Relaxed structures from a DFT study of one K atom on free-standing monolayer 1H-WSe2 with a vacancy of one W and three of its Se neighbours (cut from the upper face)

They can include metastable forms and reference structures, such as a clean host or a free molecule. Learned potentials proposed many of the starting structures, and made any amorphous part.

A slab (KSe51W26, net moment 1 μB), relaxed in r2SCAN+rVV10:
78
Lattice="14.8463 8.5715 0 -14.8463 8.5715 0 0 0 17" pbc="T T F"
Se -1.68 4.841 6.09
Se 1.677 4.816 6.115
Se 9.836 7.573 6.116
Se 11.6 10.423 6.146
Se 0.038 1.834 6.172
Se -4.959 4.708 6.241
Se 4.923 4.711 6.212
Se -9.948 7.554 6.238
Se -3.331 7.615 6.22
Se 3.306 7.63 6.22
Se 6.575 7.6 6.226
Se -0.004 7.67 6.185
Se -11.609 10.335 6.222
Se -8.291 10.424 6.232
Se -4.979 10.44 6.227
Se -1.657 10.489 6.223
Se 1.651 10.498 6.232
Se 8.265 10.458 6.246
Se -6.636 13.285 6.213
Se -3.305 13.282 6.168
Se 0.053 13.378 6.216
Se -6.623 7.573 6.255
Se 4.956 10.479 6.254
Se 6.584 13.31 6.287
Se 3.292 13.368 6.254
Se -1.349 16.283 6.614
W 1.538 2.947 7.717
W -1.512 2.956 7.659
W 11.503 8.397 7.724
W -0.007 5.72 7.798
W -1.715 14.232 7.816
W -4.952 14.265 7.841
W -6.587 5.673 7.928
W -3.287 5.686 7.868
W 3.279 5.702 7.866
W 6.567 5.683 7.877
W -11.563 8.45 7.942
W -8.285 8.528 7.909
W -4.969 8.547 7.904
W 8.26 8.526 7.882
W -1.666 8.572 7.87
W 1.647 8.578 7.879
W 4.944 8.561 7.904
W -9.953 11.383 7.875
W -6.632 11.386 7.889
W -3.33 11.414 7.888
W -0.011 11.445 7.891
W 3.297 11.434 7.911
W 6.616 11.393 7.93
W 9.974 11.356 7.87
W 1.649 14.287 7.936
W 4.919 14.278 7.947
Se 1.184 16.441 8.965
Se -2.981 1.731 9.381
Se 3.095 1.899 9.471
Se -1.582 4.703 9.48
Se 1.571 4.739 9.493
Se 4.911 4.721 9.537
Se -3.295 7.587 9.544
Se -0.013 7.598 9.509
Se 3.28 7.597 9.549
Se 9.954 7.573 9.521
Se -1.663 10.471 9.545
Se -6.607 13.315 9.523
Se -3.328 13.351 9.538
Se -4.892 4.682 9.551
Se -9.941 7.623 9.616
Se -6.609 7.59 9.578
Se 6.602 7.586 9.551
Se 8.322 10.424 9.556
Se -8.305 10.454 9.553
Se -4.973 10.459 9.561
Se 1.627 10.476 9.555
Se 4.947 10.456 9.583
Se 3.234 13.333 9.601
Se 6.603 13.301 9.596
Se -0.084 13.401 9.553
K 0.004 1.883 10.91

A slab (KSe51W26, net moment 1 μB), relaxed in r2SCAN+rVV10:
78
Lattice="14.8463 8.5715 0 -14.8463 8.5715 0 0 0 17" pbc="T T F"
Se -3.236 1.891 6.145
Se -1.651 4.843 6.116
Se 9.805 7.612 6.09
Se -3.341 13.288 6.114
Se 8.193 4.746 6.185
Se -4.935 4.762 6.245
Se 1.683 4.799 6.167
Se 4.925 4.768 6.223
Se -3.304 7.654 6.225
Se 0.014 7.682 6.211
Se 3.306 7.669 6.226
Se 6.577 7.654 6.22
Se -11.569 10.412 6.216
Se -8.276 10.469 6.232
Se -4.965 10.47 6.22
Se -1.628 10.529 6.211
Se 1.664 10.546 6.231
Se 8.279 10.517 6.24
Se 3.321 13.416 6.238
Se 0.082 13.465 6.222
Se -1.579 16.201 6.173
Se -8.245 4.792 6.287
Se -9.941 7.614 6.253
Se -6.607 7.616 6.253
Se 4.967 10.527 6.254
Se 0.061 1.609 6.604
W -1.529 2.987 7.723
W 11.521 8.409 7.659
W -1.792 14.344 7.716
W 1.653 2.946 7.814
W 0.007 5.733 7.84
W 9.88 5.723 7.798
W -4.857 2.833 7.87
W 4.919 2.864 7.89
W -9.916 5.75 7.946
W -6.569 5.722 7.929
W -3.264 5.731 7.881
W 6.581 5.734 7.869
W 3.287 5.753 7.888
W -11.559 8.575 7.937
W -8.263 8.576 7.91
W -4.951 8.586 7.903
W -1.648 8.62 7.876
W 1.66 8.628 7.888
W 4.951 8.607 7.903
W 8.269 8.58 7.868
W -6.615 11.433 7.878
W 6.63 11.445 7.928
W -3.308 11.459 7.865
W 0.002 11.506 7.874
W 3.309 11.489 7.908
W 1.738 14.368 7.941
Se -13.657 7.904 8.966
Se 11.847 10.294 9.381
Se -1.59 4.741 9.52
Se 1.609 4.784 9.537
Se 4.937 4.782 9.544
Se 8.251 4.789 9.508
Se -3.278 7.638 9.55
Se 0.002 7.641 9.521
Se 6.619 7.637 9.544
Se 9.973 7.596 9.48
Se -4.948 10.51 9.548
Se -1.642 10.535 9.536
Se 8.336 10.473 9.55
Se -3.328 13.419 9.492
Se -0.106 13.519 9.47
Se 3.188 1.95 9.552
Se -4.876 4.729 9.555
Se -8.228 4.78 9.595
Se -6.592 7.637 9.582
Se -9.939 7.681 9.601
Se 3.293 7.655 9.56
Se -8.269 10.502 9.555
Se 1.63 10.542 9.552
Se 4.959 10.505 9.578
Se 3.264 13.375 9.616
K 13.209 7.634 10.91

A slab (KSe51W26, net moment 1 μB), relaxed in r2SCAN+rVV10:
78
Lattice="14.8463 8.5715 0 -14.8463 8.5715 0 0 0 17" pbc="T T F"
K -13.278 7.713 6.072
Se -3.259 1.885 7.431
Se -1.675 4.849 7.384
Se 1.683 4.827 7.409
Se 9.842 7.597 7.417
Se 0.041 1.848 7.492
Se -4.953 4.731 7.537
Se 4.927 4.722 7.514
Se -3.319 7.636 7.515
Se 3.311 7.643 7.519
Se 6.58 7.616 7.523
Se 0.002 7.683 7.482
Se -11.617 10.338 7.547
Se -8.279 10.441 7.53
Se -4.967 10.462 7.528
Se -1.644 10.516 7.522
Se 1.659 10.517 7.529
Se 8.264 10.475 7.542
Se -6.628 13.307 7.514
Se -3.3 13.304 7.466
Se 0.074 13.425 7.534
Se -9.937 7.565 7.554
Se -6.612 7.593 7.556
Se 4.962 10.495 7.554
Se 6.597 13.326 7.589
Se 3.315 13.392 7.562
Se -1.371 16.295 7.889
W -1.537 2.969 8.966
W 1.541 2.976 9.029
W 11.501 8.454 9.023
W -0.001 5.726 9.093
W 9.905 5.718 9.141
W -1.72 14.256 9.118
W -6.576 5.693 9.228
W -3.273 5.705 9.161
W 3.276 5.713 9.164
W 6.571 5.701 9.174
W 8.264 8.544 9.179
W -8.27 8.552 9.212
W -4.955 8.566 9.201
W -1.657 8.593 9.165
W 1.652 8.596 9.174
W 4.95 8.575 9.201
W -9.941 11.39 9.178
W -6.624 11.406 9.188
W -3.318 11.441 9.187
W 3.303 11.448 9.21
W 6.623 11.41 9.23
W 9.973 11.376 9.165
W 0.005 11.471 9.19
W -9.904 5.718 9.258
W -11.568 8.435 9.276
W 1.688 14.34 9.26
Se -13.634 7.885 10.367
Se -2.987 1.769 10.689
Se 3.096 1.925 10.773
Se -4.878 4.702 10.847
Se -1.577 4.709 10.776
Se 1.569 4.748 10.801
Se 4.913 4.733 10.834
Se 8.246 4.766 10.82
Se -3.281 7.604 10.84
Se -0.007 7.608 10.802
Se 3.282 7.609 10.844
Se 6.607 7.602 10.85
Se 9.965 7.602 10.816
Se -1.649 10.494 10.841
Se -3.323 13.377 10.844
Se -9.914 7.637 10.928
Se -6.592 7.611 10.879
Se 8.328 10.441 10.855
Se -8.294 10.475 10.858
Se -4.961 10.479 10.858
Se 1.632 10.492 10.854
Se 4.952 10.469 10.881
Se 3.256 13.342 10.909
Se 6.624 13.313 10.903
Se -0.075 13.431 10.851

A slab (KSe51W26, net moment 1 μB), relaxed in r2SCAN+rVV10:
78
Lattice="14.8463 8.5715 0 -14.8463 8.5715 0 0 0 17" pbc="T T F"
K -1.267 1.149 5.594
Se -1.654 4.822 7.914
Se 9.805 7.585 7.882
Se -3.334 13.26 7.912
Se -4.949 4.747 8.039
Se 4.924 4.74 8.026
Se 1.68 4.772 7.975
Se -3.311 7.63 8.023
Se 3.305 7.638 8.029
Se 6.575 7.625 8.019
Se 0.011 7.651 8.015
Se -11.568 10.389 8.015
Se -8.276 10.445 8.032
Se -4.968 10.446 8.017
Se 11.577 10.443 7.95
Se -1.632 10.496 8.01
Se 1.665 10.507 8.028
Se 8.264 10.492 8.035
Se -6.652 13.292 7.984
Se 0.069 13.413 8.009
Se 3.31 13.382 8.037
Se -1.574 16.156 7.981
Se -8.256 4.767 8.083
Se -9.948 7.591 8.054
Se -6.615 7.595 8.05
Se 4.961 10.496 8.051
Se 0.07 1.594 8.443
W -1.561 2.964 9.529
W 11.512 8.386 9.462
W -1.779 14.292 9.526
W 1.677 2.928 9.634
W 0.001 5.703 9.644
W -4.959 14.272 9.592
W -4.879 2.82 9.665
W -6.579 5.7 9.725
W -3.272 5.707 9.677
W 3.285 5.726 9.692
W 6.583 5.707 9.669
W -11.569 8.552 9.736
W -8.267 8.552 9.709
W -4.958 8.562 9.7
W -1.653 8.59 9.674
W 1.658 8.597 9.689
W 4.951 8.58 9.702
W 8.272 8.552 9.661
W -9.927 11.407 9.691
W -6.615 11.408 9.677
W -3.312 11.435 9.661
W 6.621 11.418 9.723
W 0.004 11.47 9.67
W 3.305 11.455 9.705
W 1.707 14.33 9.729
W 4.919 14.295 9.741
Se 1.158 16.449 10.711
Se 11.818 10.267 11.175
Se -1.604 4.713 11.321
Se 1.607 4.764 11.348
Se 4.941 4.755 11.346
Se 8.259 4.767 11.306
Se -3.285 7.612 11.348
Se -0.004 7.614 11.323
Se 6.625 7.612 11.341
Se 9.986 7.574 11.277
Se 8.329 10.446 11.345
Se -4.948 10.487 11.346
Se -1.646 10.508 11.332
Se -3.32 13.396 11.291
Se -0.114 13.475 11.275
Se 3.197 1.917 11.363
Se -4.888 4.707 11.352
Se -6.598 7.612 11.381
Se 3.294 7.628 11.362
Se -9.949 7.653 11.398
Se -8.267 10.476 11.355
Se 1.628 10.511 11.353
Se 4.955 10.479 11.377
Se 6.607 13.326 11.39
Se 3.245 13.35 11.406

A slab (KSe51W26, net moment 1 μB), relaxed in r2SCAN+rVV10:
78
Lattice="14.8463 8.5715 0 -14.8463 8.5715 0 0 0 17" pbc="T T F"
Se -1.676 4.902 6.749
Se 1.674 4.903 6.748
Se -3.255 1.884 6.807
Se -0.001 1.931 6.762
Se 3.252 1.884 6.808
Se -9.786 7.573 6.776
Se 9.784 7.574 6.777
Se -3.381 13.265 6.792
Se 3.379 13.265 6.792
Se -0.001 13.366 6.805
Se -4.923 4.726 6.906
Se 4.921 4.727 6.905
Se -6.566 7.597 6.924
Se 6.565 7.598 6.924
Se -3.306 7.658 6.917
Se -0.001 7.72 6.884
Se 3.305 7.659 6.917
Se -8.285 10.454 6.91
Se -4.982 10.457 6.923
Se -1.647 10.519 6.911
Se 1.645 10.52 6.911
Se 4.981 10.457 6.923
Se 8.283 10.455 6.911
Se -6.668 13.289 6.907
Se 6.666 13.289 6.907
Se -13.308 7.699 7.037
Se 13.306 7.7 7.039
W -1.514 3.02 8.313
W 1.51 3.022 8.312
W -11.458 8.397 8.368
W 11.456 8.399 8.369
W -1.798 14.285 8.376
W 1.796 14.285 8.376
W -9.88 5.704 8.51
W -3.266 5.715 8.547
W -0.001 5.748 8.472
W 3.264 5.715 8.547
W 9.878 5.704 8.51
W -9.982 11.372 8.535
W 9.98 11.372 8.535
W -0.001 11.522 8.544
W -6.553 5.689 8.581
W 6.552 5.689 8.581
W -8.259 8.534 8.565
W 8.257 8.534 8.566
W -4.95 8.569 8.599
W -1.654 8.618 8.573
W 1.652 8.619 8.573
W 4.948 8.57 8.599
W -6.642 11.396 8.583
W 6.64 11.396 8.584
W -3.325 11.45 8.566
W 3.323 11.451 8.566
Se -2.951 1.741 10.028
Se 2.948 1.741 10.025
Se -0.001 13.672 10.087
K -0.001 0.025 10.25
Se -4.876 4.697 10.219
Se -1.566 4.721 10.159
Se 1.565 4.721 10.159
Se 4.874 4.697 10.219
Se -9.955 7.578 10.2
Se -6.603 7.597 10.25
Se -3.277 7.611 10.241
Se -0.001 7.624 10.201
Se 3.275 7.611 10.241
Se 9.953 7.578 10.2
Se -8.336 10.443 10.228
Se 8.334 10.443 10.228
Se -1.636 10.553 10.226
Se 1.634 10.553 10.226
Se -6.611 13.324 10.217
Se 6.609 13.324 10.217
Se -3.302 13.402 10.19
Se 3.3 13.402 10.19
Se 6.601 7.596 10.25
Se -4.963 10.487 10.252
Se 4.961 10.487 10.252
